Relaxed structures from a DFT study of a regular Hf-O bond near the interface of amorphous HfO2 on amorphous In3GaZn2O8

They can include metastable forms and reference structures, such as a clean host or a free molecule. Learned potentials proposed many of the starting structures, and made any amorphous part.

A reaction's end (Ga10H2Hf40In30O160Zn20), relaxed in r2SCAN:
262
Lattice="11 0 0 0 11 0 0 0 26.6804" pbc="T T T"
O 4.344 5.739 0.328
In 1.722 9.248 0.262
O 5.068 0.01 0.514
Ga 0.84 4.082 0.739
O 3.473 8.259 0.725
In 9.629 1.833 0.949
O 10.508 5.393 0.908
Zn 5.068 1.876 1.079
O 0.399 7.786 1.127
O 7.004 5.297 1.424
Zn 6.902 7.385 1.418
O 7.415 9.655 1.477
O 8.85 7.338 1.581
In 9.611 9.386 1.79
O 0.583 2.612 1.91
O 0.697 10.215 1.899
In 1.881 0.953 1.977
O 1.939 5.051 1.98
In 4.864 9.504 1.955
In 3.655 6.505 2.11
Zn 7.218 0.42 2.271
In 8.882 5.261 2.337
O 3.569 2.16 2.411
Ga 0.729 6.454 2.403
O 9.231 0.405 2.475
O 6.424 2.274 2.507
Zn 5.922 4.118 2.452
O 9.141 3.196 2.758
O 5.385 7.606 2.757
O 3.128 10.409 2.927
Zn 3.024 3.797 3.291
O 2.111 7.338 3.294
O 4.597 5.018 3.466
O 5.784 10.709 3.535
O 10.504 5.917 3.664
In 1.533 9.25 3.697
Zn 4.244 0.859 3.821
O 10.259 9.085 3.885
Zn 7.747 2.437 3.966
In 10.991 3.385 3.979
O 7.884 5.62 4.234
O 0.686 1.277 4.253
In 9.942 0.125 4.508
In 5.768 6.58 4.659
In 9.236 7.373 4.669
O 1.854 3.94 4.788
O 8.004 0.693 4.941
O 7.281 8.097 4.873
In 6.637 9.947 5.316
O 3.494 1.351 5.474
O 9.783 3.655 5.634
O 7.041 3.099 5.674
O 3.835 6.914 5.666
O 1.847 9.303 5.752
Ga 8.079 4.653 5.854
In 1.535 1.17 6.217
In 2.605 5.268 6.208
O 4.741 9.714 6.323
O 6.31 5.515 6.364
O 10.659 0.041 6.509
Ga 3.353 8.471 6.515
O 9.896 7.939 6.551
Ga 4.251 0.419 6.887
Zn 5.489 3.595 6.866
In 7.621 1.434 6.956
Zn 0.319 9.173 6.969
O 7.457 10.358 7.202
O 5.558 1.576 7.408
O 8.816 5.318 7.444
O 3.815 4.239 7.498
O 1.006 5.539 7.457
In 10.573 3.982 7.657
O 2.727 0.308 7.886
O 0.849 2.264 7.91
Ga 9.142 7.056 7.937
O 9.072 2.33 8.078
Zn 6.356 6.069 8.172
O 2.843 8.095 8.253
In 10.309 0.578 8.547
O 7.533 7.559 8.747
O 6.328 4.086 8.797
O 0.496 9.761 8.851
Zn 1.469 6.726 8.958
In 7.023 9.678 9.091
Zn 2.135 1.941 9.337
O 10.413 7.024 9.281
Zn 5.411 1.307 9.415
In 2.639 9.799 9.505
In 4.308 4.465 9.552
O 4.969 10.374 9.591
O 7.281 1.2 9.699
In 8.01 3.358 9.747
O 9.051 10.026 9.723
O 10.041 4.244 9.788
O 5.268 6.438 9.822
O 3.986 2.444 9.877
O 2.644 5.65 10.222
Ga 10.512 8.796 10.245
O 10.428 1.202 10.5
O 2.32 0.455 10.725
O 1.35 8.02 10.696
Ga 9.796 5.906 10.774
In 7.006 7.068 11
In 3.75 7.202 11.097
In 8.528 0.561 11.242
O 1.655 2.965 11.173
O 7.998 5.258 11.158
O 6.657 9.105 11.177
O 9.163 7.657 11.329
In 10.606 3.032 11.57
O 3.547 9.161 11.605
Ga 5.152 10.132 11.566
Zn 0.764 0.378 11.816
O 8.496 2.692 11.763
In 3.563 1.925 11.92
O 4.057 4.082 12.076
In 2.026 4.794 12.095
O 10.807 9.687 12.058
O 5.438 0.895 12.227
O 10.866 5.239 12.172
O 5.392 6.77 12.537
In 1.351 8.354 12.778
Zn 8.046 4.213 12.896
O 10.829 1.499 13.12
In 9.137 8.794 13.097
O 8.109 10.719 13.059
O 2.581 6.591 13.183
Ga 4.987 5.104 13.252
O 2.615 1.011 13.565
O 5.213 9.863 13.679
O 6.392 4.088 13.796
O 1.225 3.929 13.945
O 10.72 7.509 13.872
Zn 5.867 8.051 13.987
O 7.722 7.716 14.074
Hf 6.357 0.435 14.226
Zn 3.379 10.375 14.326
O 9.166 4.659 14.408
Hf 10.973 5.595 14.375
Zn 9.755 0.683 14.609
Hf 1.173 2.036 14.661
O 2.248 8.771 14.668
O 4.311 5.297 14.988
O 5.188 1.934 15.093
Hf 3.135 6.985 15.337
O 0.461 10.899 15.333
O 8.068 0.456 15.405
O 10.356 2.456 15.561
Zn 8.287 6.71 15.559
O 4.891 7.974 15.672
Hf 5.798 3.901 15.772
O 1.486 5.907 15.832
O 2.424 2.378 16.229
O 5.845 10.769 16.183
O 10.009 5.957 16.267
O 3.099 10.727 16.278
O 7.46 2.816 16.387
Hf 9.223 3.886 16.421
O 6.946 5.451 16.378
Hf 1.366 9.716 16.653
Hf 4.327 1.204 16.849
O 7.638 7.943 17.049
H 10.935 1.522 17.096
Hf 5.809 8.938 17.203
Hf 7.774 0.925 17.328
O 4.625 3.415 17.344
O 2.488 7.83 17.27
H 0.536 1.163 17.36
O 10.796 8.298 17.373
O 0.13 4.055 17.59
Hf 0.648 6.432 17.654
O 9.452 10.69 17.67
Hf 2.028 3.318 17.937
O 8.622 4.666 18.215
O 5.936 1.282 18.32
O 9.221 2.101 18.25
Hf 7.071 6.033 18.347
Hf 9.036 8.817 18.341
O 5.297 7.396 18.429
O 4.485 9.91 18.522
O 7.21 10.024 18.528
O 1.331 10.622 18.5
O 3.367 1.859 18.666
O 2.175 5.188 18.72
Hf 10.511 0.583 19.206
O 0.967 2.182 19.281
O 5.967 4.822 19.331
Hf 5.236 3.003 19.444
Hf 10.038 3.694 19.439
Hf 3.597 8.166 19.375
O 10.677 5.881 19.489
O 8.337 7.2 19.498
O 1.487 7.73 19.738
O 10.016 9.505 19.991
Hf 5.899 10.704 20.04
Hf 2.507 0.684 20.107
O 6.825 2.453 20.507
Hf 1.519 5.795 20.644
O 4.522 1.05 20.735
O 9.816 1.944 20.692
O 8.695 4.519 20.724
O 3.619 6.588 20.654
O 2.724 9.711 20.757
O 5.085 9.04 20.911
O 0.635 0.19 21.008
O 4.274 3.695 21.132
O 0.443 4.037 21.077
Hf 9.294 6.356 21.143
Hf 0.702 9.089 21.191
O 7.327 10.668 21.393
O 2.307 1.924 21.753
O 0.1 6.994 21.878
Hf 7.492 3.489 21.999
Hf 0.319 2.156 22.062
O 8.033 7.62 22.097
Hf 4.394 5.498 22.208
O 6.407 5.207 22.382
O 2.259 5.643 22.537
Hf 3.904 9.136 22.595
Hf 4.155 2.154 22.657
Hf 8.206 9.535 22.669
O 1.959 8.568 22.83
O 10.221 9.406 22.796
O 4.199 0.034 23.119
O 8.854 5.368 23.084
O 6.196 2.367 23.259
O 8.905 2.611 23.272
O 4.801 7.366 23.275
O 4.036 4.059 23.622
O 0.604 0.673 23.723
O 0.443 3.248 23.811
Hf 7.256 6.592 23.802
Hf 1.351 6.871 23.828
O 7.266 8.655 24.266
O 8.618 10.923 24.257
Hf 9.737 4.2 24.532
O 3.225 1.842 24.568
Hf 7.53 1.708 24.681
Hf 10.512 10.252 24.689
O 6.136 0.193 24.924
O 10.928 5.909 24.901
O 3.744 9.198 24.861
O 5.758 5.79 25
O 2.801 6.304 25.056
O 0.582 8.502 25.242
Hf 4.13 0.119 25.263
Hf 1.178 1.894 25.262
O 8.058 3.512 25.491
O 8.396 6.281 25.495
Hf 3.869 4.31 25.595
Hf 4.486 7.379 25.592
Hf 7.282 9.893 26.079
O 10.847 0.57 26.201
O 10.607 3.125 26.195
O 9.288 9.152 26.219
O 5.306 3.145 26.349
O 2.176 3.509 26.283
Zn 6.771 4.687 26.299
Hf 10.028 7.113 26.352
O 2.386 0.306 26.508
O 7.93 0.965 26.645
O 6.039 8.292 26.561

A reaction's end (Ga10H2Hf40In30O160Zn20), relaxed in r2SCAN:
262
Lattice="11 0 0 0 11 0 0 0 26.6804" pbc="T T T"
O 4.334 5.741 0.34
In 1.721 9.243 0.259
O 5.072 0.019 0.531
Ga 0.845 4.08 0.734
O 3.471 8.258 0.735
In 9.649 1.831 0.946
O 10.513 5.391 0.907
Zn 5.069 1.886 1.081
O 0.4 7.786 1.131
O 7.005 5.303 1.424
Zn 6.909 7.39 1.418
O 7.42 9.649 1.48
O 8.856 7.337 1.596
In 9.616 9.386 1.789
O 0.585 2.61 1.906
O 0.7 10.215 1.901
In 1.888 0.951 1.961
O 1.938 5.047 1.986
In 4.867 9.502 1.958
In 3.652 6.507 2.121
Zn 7.22 0.431 2.239
In 8.883 5.258 2.334
O 3.567 2.164 2.407
Zn 5.919 4.124 2.442
Ga 0.727 6.45 2.403
O 9.233 0.406 2.474
O 6.417 2.279 2.517
O 9.142 3.195 2.758
O 5.387 7.606 2.762
O 3.132 10.411 2.929
Zn 3.022 3.797 3.29
O 2.106 7.333 3.305
O 4.596 5.017 3.47
O 5.793 10.716 3.528
O 10.507 5.908 3.666
In 1.536 9.25 3.693
Zn 4.253 0.866 3.808
O 10.264 9.086 3.887
Zn 7.745 2.431 3.965
In 10.99 3.391 3.971
O 7.884 5.621 4.234
O 0.683 1.284 4.25
In 9.943 0.128 4.5
In 5.772 6.579 4.656
In 9.236 7.373 4.656
O 1.854 3.932 4.793
O 8.009 0.697 4.949
O 7.283 8.095 4.884
In 6.642 9.952 5.303
O 3.498 1.348 5.463
O 9.786 3.662 5.631
O 7.044 3.099 5.677
O 3.838 6.912 5.669
O 1.851 9.303 5.751
Ga 8.079 4.652 5.85
In 1.541 1.175 6.2
In 2.605 5.27 6.202
O 4.746 9.708 6.322
O 6.306 5.512 6.361
O 10.668 0.037 6.5
O 9.897 7.931 6.545
Ga 3.354 8.469 6.511
Ga 4.253 0.413 6.873
Zn 5.483 3.596 6.855
In 7.619 1.436 6.963
Zn 0.317 9.167 6.959
O 7.452 10.36 7.196
O 5.552 1.577 7.4
O 8.808 5.311 7.449
O 3.808 4.233 7.494
O 1.008 5.542 7.457
In 10.577 3.984 7.642
O 2.73 0.31 7.88
O 0.856 2.264 7.901
Ga 9.139 7.051 7.928
O 9.084 2.332 8.075
Zn 6.347 6.067 8.166
O 2.844 8.09 8.253
In 10.33 0.584 8.527
O 7.529 7.553 8.744
O 6.319 4.092 8.793
O 0.496 9.757 8.847
Zn 1.465 6.725 8.959
In 7.007 9.655 9.066
Zn 2.155 1.936 9.314
O 10.406 7.028 9.276
Zn 5.393 1.308 9.402
In 4.3 4.464 9.546
In 2.636 9.797 9.493
O 4.974 10.371 9.577
O 7.265 1.244 9.668
In 8.011 3.38 9.731
O 9.042 10.024 9.694
O 10.047 4.255 9.777
O 5.268 6.439 9.822
O 3.982 2.447 9.887
O 2.639 5.647 10.229
Ga 10.509 8.8 10.241
O 10.438 1.189 10.487
O 2.324 0.456 10.712
O 1.327 8.014 10.704
Ga 9.804 5.919 10.771
In 7.008 7.078 10.996
O 8.005 5.266 11.142
In 3.749 7.196 11.094
In 8.512 0.559 11.167
O 1.661 2.969 11.17
O 6.662 9.12 11.175
O 9.161 7.671 11.331
In 10.617 3.037 11.523
Ga 5.139 10.131 11.55
O 3.539 9.156 11.58
Zn 0.78 0.375 11.816
O 8.515 2.688 11.76
In 3.529 1.916 11.936
O 4.042 4.071 12.089
In 2.025 4.791 12.11
O 10.805 9.7 12.067
O 5.4 0.89 12.219
O 10.869 5.24 12.169
O 5.398 6.766 12.532
In 1.341 8.348 12.783
Zn 8.054 4.227 12.873
O 8.12 10.791 13.021
O 10.863 1.531 13.102
In 9.135 8.824 13.098
Ga 4.998 5.094 13.239
O 2.589 6.595 13.18
O 2.518 0.972 13.568
O 5.187 9.857 13.668
O 6.402 4.072 13.762
O 10.701 7.51 13.862
O 1.21 3.926 13.968
Zn 5.855 8.052 13.981
O 7.717 7.757 14.072
Hf 6.314 0.438 14.222
Zn 9.461 1.033 14.278
Zn 3.361 10.373 14.334
O 9.153 4.662 14.399
Hf 10.952 5.601 14.372
Hf 1.15 2.062 14.732
O 2.233 8.77 14.68
O 4.319 5.292 14.975
O 5.173 1.927 15.05
Hf 3.138 6.967 15.32
O 8.053 0.456 15.371
O 10.301 2.441 15.52
O 0.367 10.863 15.514
Zn 8.266 6.727 15.555
O 4.889 7.971 15.669
Hf 5.812 3.9 15.752
O 1.47 5.925 15.817
H 10.644 0.063 16.148
O 2.514 2.427 16.183
O 5.839 10.767 16.174
O 7.463 2.79 16.342
O 9.983 5.954 16.265
O 3.094 10.742 16.276
Hf 9.191 3.886 16.429
O 6.947 5.451 16.371
Hf 1.508 9.606 16.817
Hf 4.353 1.222 16.856
O 7.652 7.951 17.04
Hf 5.827 8.935 17.192
Hf 7.801 0.92 17.319
O 4.773 3.339 17.346
O 2.545 7.823 17.28
O 10.841 8.261 17.401
H 0.511 1.568 17.518
O 0.015 4.067 17.609
O 9.533 10.705 17.596
Hf 0.607 6.341 17.655
Hf 1.813 3.1 17.942
O 9.203 2.112 18.237
O 8.556 4.652 18.218
O 5.967 1.259 18.341
Hf 9.073 8.827 18.34
Hf 7.048 6.047 18.362
O 5.32 7.4 18.426
O 4.519 9.897 18.521
O 7.264 10.043 18.505
O 3.345 1.817 18.647
O 1.409 10.56 18.569
O 2.069 5.037 18.72
Hf 10.604 0.664 19.123
Hf 5.238 3.01 19.445
O 5.933 4.846 19.351
Hf 3.651 8.156 19.436
Hf 9.929 3.72 19.477
O 10.637 5.902 19.494
O 8.328 7.219 19.49
O 1.024 2.2 19.589
O 1.534 7.709 19.755
O 10.047 9.476 19.97
Hf 5.921 10.703 20.025
Hf 2.548 0.68 20.176
O 6.831 2.481 20.51
Hf 1.509 5.767 20.624
O 3.643 6.52 20.615
O 4.554 1.044 20.745
O 9.778 1.949 20.667
O 8.613 4.58 20.721
O 2.751 9.703 20.797
O 5.095 9.021 20.912
O 0.639 0.178 21.015
O 0.332 4.094 21.13
O 4.285 3.674 21.154
Hf 9.29 6.387 21.158
Hf 0.707 9.091 21.185
O 7.327 10.669 21.392
O 2.34 1.895 21.835
O 0.105 7.005 21.879
Hf 0.329 2.161 21.999
Hf 7.484 3.494 22.022
O 8.015 7.633 22.101
Hf 4.391 5.482 22.21
O 6.399 5.204 22.414
O 2.26 5.637 22.518
Hf 3.913 9.138 22.621
Hf 4.179 2.153 22.688
Hf 8.205 9.546 22.677
O 1.969 8.566 22.846
O 10.216 9.401 22.793
O 4.227 0.03 23.139
O 8.852 5.378 23.094
O 6.213 2.369 23.284
O 8.91 2.61 23.269
O 4.803 7.36 23.276
O 4.039 4.056 23.637
O 0.61 0.661 23.717
O 0.458 3.229 23.791
Hf 7.248 6.599 23.811
Hf 1.353 6.864 23.814
O 7.258 8.666 24.27
O 8.626 10.926 24.267
Hf 9.764 4.184 24.509
O 3.253 1.84 24.601
Hf 7.548 1.709 24.698
Hf 10.525 10.25 24.681
O 6.15 0.201 24.945
O 10.926 5.906 24.895
O 3.748 9.194 24.872
O 5.758 5.795 25.019
O 2.804 6.298 25.048
Hf 1.187 1.892 25.24
O 0.582 8.493 25.242
Hf 4.143 0.114 25.282
O 8.085 3.517 25.493
O 8.384 6.315 25.508
Hf 3.878 4.307 25.607
Hf 4.481 7.372 25.603
Hf 7.293 9.886 26.082
O 10.857 0.571 26.196
O 10.623 3.125 26.182
O 9.296 9.152 26.225
O 2.185 3.504 26.287
Zn 6.797 4.694 26.296
Hf 10.033 7.11 26.348
O 5.328 3.159 26.362
O 2.393 0.291 26.513
O 6.034 8.299 26.568
O 7.938 0.968 26.664

A reaction's end (Ga10H2Hf40In30O160Zn20), relaxed in r2SCAN:
262
Lattice="11 0 0 0 11 0 0 0 26.6804" pbc="T T T"
O 4.345 5.739 0.331
In 1.723 9.248 0.265
O 5.069 0.01 0.517
Ga 0.84 4.081 0.743
O 3.473 8.258 0.728
O 10.509 5.392 0.911
In 9.63 1.833 0.952
Zn 5.068 1.876 1.083
O 0.4 7.785 1.129
O 7.005 5.296 1.427
Zn 6.903 7.383 1.421
O 7.416 9.655 1.48
O 8.85 7.338 1.583
In 9.611 9.386 1.793
O 0.583 2.611 1.913
O 0.698 10.214 1.903
In 1.882 0.953 1.981
O 1.94 5.05 1.984
In 4.865 9.503 1.958
In 3.656 6.504 2.112
Zn 7.219 0.42 2.273
In 8.883 5.26 2.34
O 3.569 2.159 2.415
Ga 0.729 6.452 2.406
O 9.232 0.405 2.478
O 6.425 2.273 2.51
Zn 5.923 4.117 2.456
O 9.141 3.195 2.762
O 5.386 7.606 2.76
O 3.128 10.409 2.93
Zn 3.025 3.796 3.295
O 2.112 7.337 3.297
O 4.598 5.018 3.469
O 5.785 10.709 3.538
O 10.505 5.916 3.667
In 1.534 9.248 3.701
Zn 4.244 0.857 3.825
O 10.26 9.084 3.888
Zn 7.747 2.436 3.969
In 10.991 3.385 3.982
O 7.884 5.62 4.237
O 0.687 1.276 4.256
In 9.943 0.124 4.511
In 5.769 6.579 4.662
In 9.237 7.372 4.672
O 1.854 3.939 4.791
O 8.005 0.693 4.945
O 7.282 8.096 4.877
In 6.638 9.946 5.319
O 3.494 1.35 5.477
O 9.784 3.654 5.637
O 7.042 3.099 5.678
O 3.836 6.914 5.669
O 1.847 9.302 5.755
Ga 8.08 4.652 5.857
In 1.536 1.17 6.221
In 2.606 5.268 6.212
O 4.741 9.713 6.326
O 6.311 5.514 6.367
O 10.659 0.041 6.512
Ga 3.354 8.47 6.518
O 9.897 7.939 6.554
Ga 4.252 0.418 6.89
Zn 5.489 3.595 6.87
In 7.622 1.433 6.96
Zn 0.32 9.172 6.973
O 7.457 10.358 7.206
O 5.559 1.575 7.411
O 8.816 5.318 7.446
O 3.816 4.238 7.501
O 1.007 5.539 7.461
In 10.573 3.982 7.66
O 2.727 0.307 7.889
O 0.85 2.263 7.913
Ga 9.143 7.056 7.94
O 9.073 2.329 8.081
Zn 6.357 6.068 8.176
O 2.843 8.094 8.256
In 10.309 0.577 8.551
O 7.534 7.559 8.75
O 6.329 4.085 8.8
O 0.497 9.761 8.854
Zn 1.469 6.725 8.962
In 7.024 9.677 9.094
Zn 2.135 1.941 9.341
O 10.414 7.023 9.284
Zn 5.412 1.306 9.417
In 2.64 9.798 9.509
In 4.309 4.465 9.556
O 4.97 10.373 9.594
O 7.281 1.2 9.702
O 9.052 10.026 9.726
In 8.011 3.358 9.751
O 10.042 4.244 9.791
O 5.269 6.437 9.825
O 3.987 2.443 9.879
O 2.644 5.649 10.226
Ga 10.513 8.796 10.248
O 10.429 1.201 10.503
O 2.32 0.455 10.728
O 1.35 8.02 10.699
Ga 9.797 5.906 10.777
In 7.007 7.068 11.004
In 3.751 7.201 11.1
In 8.529 0.561 11.245
O 1.656 2.965 11.176
O 7.999 5.258 11.162
O 6.658 9.104 11.179
O 9.164 7.657 11.332
In 10.607 3.032 11.573
O 3.548 9.16 11.608
Ga 5.153 10.131 11.569
Zn 0.765 0.377 11.819
O 8.496 2.692 11.767
In 3.564 1.925 11.923
O 4.058 4.082 12.078
In 2.027 4.793 12.099
O 10.808 9.686 12.062
O 5.439 0.894 12.23
O 10.867 5.239 12.176
O 5.393 6.769 12.54
In 1.351 8.354 12.782
Zn 8.047 4.212 12.9
O 10.831 1.499 13.123
In 9.137 8.793 13.1
O 8.109 10.718 13.062
O 2.582 6.591 13.186
Ga 4.988 5.104 13.255
O 2.616 1.01 13.568
O 5.215 9.862 13.682
O 6.393 4.088 13.8
O 1.226 3.927 13.948
O 10.72 7.508 13.876
Zn 5.868 8.05 13.989
O 7.723 7.715 14.076
Hf 6.358 0.435 14.229
Zn 3.381 10.374 14.329
O 9.167 4.657 14.412
Hf 10.974 5.594 14.379
Zn 9.755 0.684 14.61
Hf 1.175 2.034 14.664
O 2.249 8.77 14.671
O 4.312 5.296 14.991
O 5.189 1.934 15.096
Hf 3.136 6.985 15.34
O 0.462 10.899 15.334
O 8.069 0.456 15.407
O 10.357 2.454 15.564
Zn 8.288 6.71 15.562
O 4.893 7.974 15.675
Hf 5.799 3.901 15.775
O 1.488 5.906 15.835
O 2.428 2.379 16.231
O 5.847 10.768 16.186
O 10.01 5.957 16.271
O 3.1 10.727 16.281
O 7.461 2.816 16.39
Hf 9.225 3.884 16.425
O 6.947 5.451 16.381
Hf 1.367 9.716 16.655
Hf 4.328 1.204 16.852
H 10.941 1.521 17.093
O 7.64 7.942 17.052
Hf 5.81 8.937 17.206
Hf 7.776 0.925 17.331
O 4.626 3.415 17.348
O 2.489 7.83 17.273
H 0.543 1.169 17.365
O 10.798 8.298 17.376
O 0.131 4.054 17.593
Hf 0.649 6.432 17.656
O 9.455 10.69 17.672
Hf 2.03 3.317 17.94
O 8.624 4.665 18.218
O 5.938 1.281 18.323
O 9.223 2.1 18.253
Hf 9.037 8.817 18.343
Hf 7.073 6.033 18.351
O 5.299 7.395 18.432
O 4.487 9.91 18.524
O 7.212 10.024 18.531
O 1.332 10.622 18.503
O 3.368 1.858 18.668
O 2.177 5.186 18.723
Hf 10.512 0.583 19.209
O 0.969 2.182 19.286
O 5.969 4.822 19.335
Hf 5.237 3.003 19.447
Hf 10.04 3.693 19.442
Hf 3.599 8.165 19.378
O 10.678 5.881 19.492
O 8.339 7.2 19.501
O 1.488 7.729 19.741
O 10.017 9.505 19.993
Hf 5.9 10.704 20.043
Hf 2.508 0.684 20.111
O 6.826 2.452 20.51
Hf 1.52 5.794 20.647
O 4.524 1.049 20.738
O 9.817 1.944 20.695
O 8.696 4.519 20.727
O 3.621 6.588 20.657
O 2.726 9.711 20.759
O 5.086 9.04 20.914
O 0.636 0.19 21.011
O 4.275 3.695 21.136
O 0.443 4.037 21.081
Hf 9.296 6.355 21.146
Hf 0.703 9.089 21.193
O 7.327 10.668 21.397
O 2.308 1.924 21.757
O 0.101 6.994 21.881
Hf 7.493 3.488 22.001
Hf 0.319 2.156 22.065
O 8.034 7.619 22.1
Hf 4.395 5.497 22.211
O 6.408 5.206 22.385
O 2.26 5.643 22.54
Hf 3.905 9.136 22.597
Hf 4.156 2.154 22.66
Hf 8.207 9.534 22.672
O 1.961 8.568 22.833
O 10.222 9.405 22.799
O 4.2 0.033 23.122
O 8.855 5.367 23.087
O 6.197 2.366 23.263
O 8.906 2.61 23.275
O 4.801 7.366 23.278
O 4.038 4.059 23.625
O 0.605 0.673 23.726
O 0.444 3.247 23.815
Hf 7.258 6.591 23.805
Hf 1.353 6.87 23.831
O 7.267 8.654 24.269
O 8.619 10.922 24.26
Hf 9.738 4.199 24.535
O 3.226 1.841 24.572
Hf 7.532 1.707 24.683
Hf 10.513 10.251 24.691
O 6.138 0.193 24.927
O 10.929 5.908 24.904
O 3.745 9.198 24.864
O 5.759 5.79 25.004
O 2.802 6.304 25.059
O 0.583 8.501 25.245
Hf 4.13 0.119 25.266
Hf 1.179 1.894 25.265
O 8.058 3.511 25.493
O 8.398 6.28 25.497
Hf 3.869 4.31 25.598
Hf 4.487 7.378 25.594
Hf 7.283 9.893 26.082
O 10.847 0.569 26.204
O 10.608 3.124 26.198
O 9.289 9.151 26.222
O 2.177 3.508 26.286
Zn 6.77 4.685 26.302
O 5.306 3.146 26.353
Hf 10.029 7.112 26.355
O 2.387 0.306 26.511
O 7.931 0.964 26.648
O 6.04 8.292 26.564
